Relaxed structures from a DFT study of cyclo[C(CC)CCCHCHCH] adsorbed on Mo(321)

They can include metastable forms and reference structures, such as a clean host or a free molecule. Learned potentials proposed many of the starting structures, and made any amorphous part.

A slab (C8H3Mo66), relaxed in rev-vdW-DF2 with the first 30 atoms held:
77
Lattice="9.9571 0 0 -1.9914 11.1768 0 0 0 25" pbc="T T F"
Mo 0 0 6
Mo 7.966 1.863 6
Mo 5.974 3.726 6
Mo 3.983 5.588 6
Mo 1.991 7.451 6
Mo 0 9.314 6
Mo 2.987 0.532 6.841
Mo 0.996 2.395 6.841
Mo 8.961 4.258 6.841
Mo 6.97 6.121 6.841
Mo 4.978 7.983 6.841
Mo 2.987 9.846 6.841
Mo 5.974 1.065 7.683
Mo 3.983 2.927 7.683
Mo 1.991 4.79 7.683
Mo 0 6.653 7.683
Mo 7.966 8.516 7.683
Mo 5.974 10.379 7.683
Mo 8.961 1.597 8.525
Mo 6.97 3.46 8.525
Mo 4.978 5.322 8.525
Mo 2.987 7.185 8.525
Mo 0.996 9.048 8.525
Mo -0.996 10.911 8.525
Mo 3.983 0.266 9.366
Mo 1.991 2.129 9.366
Mo 0 3.992 9.366
Mo 7.966 5.854 9.366
Mo 5.974 7.717 9.366
Mo 3.983 9.58 9.366
Mo 6.977 0.797 10.204
Mo 4.988 2.645 10.194
Mo 3.006 4.523 10.217
Mo 1.017 6.38 10.208
Mo -0.978 8.248 10.205
Mo 6.984 10.112 10.219
Mo 0.036 1.316 11.086
Mo 7.988 3.178 11.079
Mo 6.003 5.022 11.069
Mo 4.03 6.897 11.058
Mo 2.034 8.752 11.063
Mo 0.04 10.644 11.079
Mo 3.046 1.875 11.874
Mo 1.067 3.702 11.884
Mo -0.955 5.555 11.908
Mo 7.02 7.411 11.898
Mo 5.003 9.287 11.91
Mo 2.998 11.163 11.901
Mo 7.974 0.518 12.723
Mo 3.983 4.277 12.734
Mo 5.986 2.381 12.789
Mo 2.001 6.107 12.767
Mo 0.04 7.962 12.757
Mo 8.026 9.789 12.756
Mo 4.946 6.635 13.505
Mo 2.986 8.484 13.487
Mo 1.005 10.411 13.477
Mo 0.921 1.043 13.591
Mo 8.926 2.973 13.558
Mo 6.874 4.871 13.583
Mo 1.941 3.426 14.213
Mo -0.032 5.293 14.217
Mo 7.957 7.164 14.249
Mo 6.052 9.052 14.245
Mo 3.923 1.633 14.348
Mo 3.872 10.857 14.286
C 7.287 11.074 14.404
C 7.343 2.239 14.792
C 6.327 3.243 14.897
C 6.035 11.046 15.079
C 7.231 0.984 15.554
C 5.229 3.053 15.838
H 4.593 3.901 16.101
C 6.076 0.787 16.378
C 5.115 1.843 16.543
H 4.03 11.091 17.036
H 4.34 1.724 17.304

A slab (C8H3Mo66), relaxed in rev-vdW-DF2 with the first 30 atoms held:
77
Lattice="9.9571 0 0 -1.9914 11.1768 0 0 0 25" pbc="T T F"
Mo 0 0 6
Mo 7.966 1.863 6
Mo 5.974 3.726 6
Mo 3.983 5.588 6
Mo 1.991 7.451 6
Mo 0 9.314 6
Mo 2.987 0.532 6.841
Mo 0.996 2.395 6.841
Mo 8.961 4.258 6.841
Mo 6.97 6.121 6.841
Mo 4.978 7.983 6.841
Mo 2.987 9.846 6.841
Mo 5.974 1.065 7.683
Mo 3.983 2.927 7.683
Mo 1.991 4.79 7.683
Mo 0 6.653 7.683
Mo 7.966 8.516 7.683
Mo 5.974 10.379 7.683
Mo 8.961 1.597 8.525
Mo 6.97 3.46 8.525
Mo 4.978 5.322 8.525
Mo 2.987 7.185 8.525
Mo 0.996 9.048 8.525
Mo -0.996 10.911 8.525
Mo 3.983 0.266 9.366
Mo 1.991 2.129 9.366
Mo 0 3.992 9.366
Mo 7.966 5.854 9.366
Mo 5.974 7.717 9.366
Mo 3.983 9.58 9.366
Mo 6.98 0.8 10.24
Mo 4.98 2.651 10.188
Mo 3.001 4.516 10.195
Mo 1.029 6.396 10.226
Mo -0.981 8.247 10.205
Mo 6.98 10.11 10.202
Mo 0.032 1.325 11.069
Mo 7.997 3.166 11.088
Mo 6.018 5.045 11.081
Mo 4.035 6.878 11.095
Mo 2.031 8.764 11.069
Mo 0.041 10.616 11.056
Mo 1.017 3.733 11.849
Mo 2.991 1.847 11.877
Mo -0.93 5.58 11.877
Mo 7.026 7.466 11.879
Mo 5 9.264 11.93
Mo 3.002 11.143 11.93
Mo 3.97 4.223 12.721
Mo 8.065 0.459 12.765
Mo 5.931 2.327 12.776
Mo 2.012 6.148 12.765
Mo 0.022 7.981 12.76
Mo 8.017 9.844 12.759
Mo 1.003 1.053 13.457
Mo 7.024 4.879 13.514
Mo 2.901 8.537 13.511
Mo 0.991 10.381 13.517
Mo 8.884 2.891 13.585
Mo 4.945 6.68 13.683
Mo -0.034 5.354 14.203
Mo 7.969 7.218 14.213
Mo 5.929 8.983 14.242
Mo 3.829 1.615 14.326
Mo 1.913 3.493 14.294
Mo 4.023 10.974 14.263
C 7.248 1.538 14.445
C 5.151 4.646 14.607
C 6.91 2.912 14.675
C 3.906 5.248 14.912
C 5.604 3.348 15.156
C 3.036 4.59 15.865
C 4.732 2.67 16.074
C 3.397 3.224 16.27
H 2.367 5.172 16.507
H 5.132 1.938 16.781
H 2.816 2.793 17.089

A slab (C8H3Mo66), relaxed in rev-vdW-DF2 with the first 30 atoms held:
77
Lattice="9.9571 0 0 -1.9914 11.1768 0 0 0 25" pbc="T T F"
Mo 0 0 6
Mo 7.966 1.863 6
Mo 5.974 3.726 6
Mo 3.983 5.588 6
Mo 1.991 7.451 6
Mo 0 9.314 6
Mo 2.987 0.532 6.841
Mo 0.996 2.395 6.841
Mo 8.961 4.258 6.841
Mo 6.97 6.121 6.841
Mo 4.978 7.983 6.841
Mo 2.987 9.846 6.841
Mo 5.974 1.065 7.683
Mo 3.983 2.927 7.683
Mo 1.991 4.79 7.683
Mo 0 6.653 7.683
Mo 7.966 8.516 7.683
Mo 5.974 10.379 7.683
Mo 8.961 1.597 8.525
Mo 6.97 3.46 8.525
Mo 4.978 5.322 8.525
Mo 2.987 7.185 8.525
Mo 0.996 9.048 8.525
Mo -0.996 10.911 8.525
Mo 3.983 0.266 9.366
Mo 1.991 2.129 9.366
Mo 0 3.992 9.366
Mo 7.966 5.854 9.366
Mo 5.974 7.717 9.366
Mo 3.983 9.58 9.366
Mo 6.988 0.784 10.207
Mo 4.994 2.655 10.201
Mo 3.003 4.527 10.227
Mo 1.004 6.389 10.186
Mo -0.977 8.241 10.207
Mo 6.996 10.106 10.228
Mo 0.042 1.304 11.069
Mo 8.008 3.157 11.059
Mo 6.013 5.052 11.07
Mo 4.035 6.911 11.083
Mo 2.02 8.77 11.072
Mo 0.029 10.605 11.055
Mo 3.022 1.805 11.914
Mo 1.031 3.715 11.908
Mo -0.986 5.566 11.899
Mo 7.029 7.458 11.907
Mo 5.016 9.271 11.927
Mo 3.043 11.158 11.896
Mo 2.069 6.16 12.731
Mo 0.021 7.952 12.737
Mo 7.986 0.528 12.761
Mo 6.004 2.396 12.758
Mo 4.056 4.182 12.755
Mo 7.967 9.848 12.776
Mo 0.94 1.106 13.491
Mo 8.937 2.867 13.52
Mo 6.938 4.749 13.467
Mo 4.932 6.614 13.593
Mo 2.933 8.632 13.605
Mo 0.951 10.413 13.621
Mo 3.946 1.577 14.219
Mo 2.024 3.566 14.243
Mo -0.142 5.225 14.232
Mo 4.004 10.963 14.223
Mo 7.88 7.25 14.331
Mo 5.913 9.029 14.256
C 3.359 5.415 14.412
C 2.029 5.676 14.902
C 0.106 7.267 14.887
C -0.51 8.541 15.012
C 1.545 7.027 15.159
C 0.248 9.622 15.609
C 2.297 8.102 15.737
C 1.651 9.384 15.877
H -0.255 10.431 16.144
H 3.201 7.886 16.309
H 2.167 10.124 16.496

A slab (C8H3Mo66), relaxed in rev-vdW-DF2 with the first 30 atoms held:
77
Lattice="9.9571 0 0 -1.9914 11.1768 0 0 0 25" pbc="T T F"
Mo 0 0 6
Mo 7.966 1.863 6
Mo 5.974 3.726 6
Mo 3.983 5.588 6
Mo 1.991 7.451 6
Mo 0 9.314 6
Mo 2.987 0.532 6.841
Mo 0.996 2.395 6.841
Mo 8.961 4.258 6.841
Mo 6.97 6.121 6.841
Mo 4.978 7.983 6.841
Mo 2.987 9.846 6.841
Mo 5.974 1.065 7.683
Mo 3.983 2.927 7.683
Mo 1.991 4.79 7.683
Mo 0 6.653 7.683
Mo 7.966 8.516 7.683
Mo 5.974 10.379 7.683
Mo 8.961 1.597 8.525
Mo 6.97 3.46 8.525
Mo 4.978 5.322 8.525
Mo 2.987 7.185 8.525
Mo 0.996 9.048 8.525
Mo -0.996 10.911 8.525
Mo 3.983 0.266 9.366
Mo 1.991 2.129 9.366
Mo 0 3.992 9.366
Mo 7.966 5.854 9.366
Mo 5.974 7.717 9.366
Mo 3.983 9.58 9.366
Mo 6.984 0.801 10.21
Mo 4.988 2.671 10.211
Mo 2.999 4.522 10.236
Mo 1.023 6.355 10.169
Mo -0.992 8.254 10.186
Mo 6.998 10.111 10.223
Mo 0.04 1.287 11.071
Mo 7.989 3.161 11.061
Mo 5.994 5.057 11.097
Mo 4.029 6.908 11.091
Mo 2.047 8.774 11.051
Mo 0.05 10.606 11.089
Mo 5.026 0.041 11.884
Mo 3.011 1.841 11.929
Mo 0.994 3.683 11.872
Mo 8.953 5.548 11.859
Mo 7.024 7.469 11.921
Mo 5.051 9.307 11.894
Mo 0.06 7.853 12.577
Mo 8.007 0.509 12.769
Mo 5.988 2.422 12.763
Mo 4.015 4.223 12.794
Mo 1.964 6.04 12.789
Mo 8.086 9.846 12.907
Mo 0.953 1.14 13.511
Mo 8.928 2.88 13.498
Mo 6.981 4.801 13.479
Mo 3.008 8.658 13.488
Mo 4.893 6.603 13.647
Mo 0.983 10.403 13.61
Mo 3.954 1.544 14.246
Mo 5.907 9.044 14.227
Mo 3.983 10.964 14.222
Mo 1.92 3.497 14.319
Mo -0.07 5.247 14.302
Mo 7.914 7.304 14.264
C -0.482 8.842 14.454
C 2.806 6.848 14.614
C 0.887 8.452 14.603
C 3.434 5.548 14.836
C 1.472 7.182 15.106
C 2.874 4.733 15.893
C 0.835 6.279 16.038
C 1.509 5.009 16.309
H 3.51 4.085 16.503
H 0.088 6.663 16.738
H 1.116 4.429 17.147

A slab (C8H3Mo66), relaxed in rev-vdW-DF2 with the first 30 atoms held:
77
Lattice="9.9571 0 0 -1.9914 11.1768 0 0 0 25" pbc="T T F"
Mo 0 0 6
Mo 7.966 1.863 6
Mo 5.974 3.726 6
Mo 3.983 5.588 6
Mo 1.991 7.451 6
Mo 0 9.314 6
Mo 2.987 0.532 6.841
Mo 0.996 2.395 6.841
Mo 8.961 4.258 6.841
Mo 6.97 6.121 6.841
Mo 4.978 7.983 6.841
Mo 2.987 9.846 6.841
Mo 5.974 1.065 7.683
Mo 3.983 2.927 7.683
Mo 1.991 4.79 7.683
Mo 0 6.653 7.683
Mo 7.966 8.516 7.683
Mo 5.974 10.379 7.683
Mo 8.961 1.597 8.525
Mo 6.97 3.46 8.525
Mo 4.978 5.322 8.525
Mo 2.987 7.185 8.525
Mo 0.996 9.048 8.525
Mo -0.996 10.911 8.525
Mo 3.983 0.266 9.366
Mo 1.991 2.129 9.366
Mo 0 3.992 9.366
Mo 7.966 5.854 9.366
Mo 5.974 7.717 9.366
Mo 3.983 9.58 9.366
Mo 6.99 0.788 10.198
Mo 5.008 2.668 10.216
Mo 3.005 4.514 10.21
Mo 1.01 6.381 10.207
Mo -0.976 8.25 10.225
Mo 6.979 10.115 10.2
Mo 0.028 1.319 11.084
Mo 8.009 3.154 11.066
Mo 6.018 5.036 11.062
Mo 4.024 6.887 11.065
Mo 2.039 8.765 11.074
Mo 0.047 10.631 11.07
Mo 3.045 1.825 11.9
Mo 1.043 3.704 11.909
Mo -0.981 5.541 11.931
Mo 6.994 7.446 11.914
Mo 4.995 9.302 11.907
Mo 3.034 11.172 11.876
Mo 5.982 2.418 12.735
Mo 7.982 9.828 12.72
Mo 7.989 0.52 12.774
Mo 3.986 4.281 12.771
Mo 2.01 6.109 12.762
Mo 0.078 7.932 12.76
Mo 1.004 1.14 13.546
Mo 6.883 4.814 13.489
Mo 4.942 6.576 13.52
Mo 3.021 8.512 13.49
Mo 8.902 2.974 13.65
Mo 0.966 10.318 13.564
Mo 4.019 1.608 14.211
Mo 2.005 3.482 14.225
Mo -0.054 5.303 14.224
Mo 5.96 9.015 14.241
Mo 7.958 7.305 14.278
Mo 3.85 11.028 14.278
C -0.759 9.039 14.439
C -0.813 10.406 14.787
C 6.706 10.892 14.954
C 7.666 0.699 15.053
C 0.12 0.054 15.341
C 7.964 2.002 15.643
C 0.398 1.355 15.881
H 7.143 2.651 15.956
C 9.274 2.302 16.063
H 1.33 1.514 16.432
H -0.506 3.177 16.693
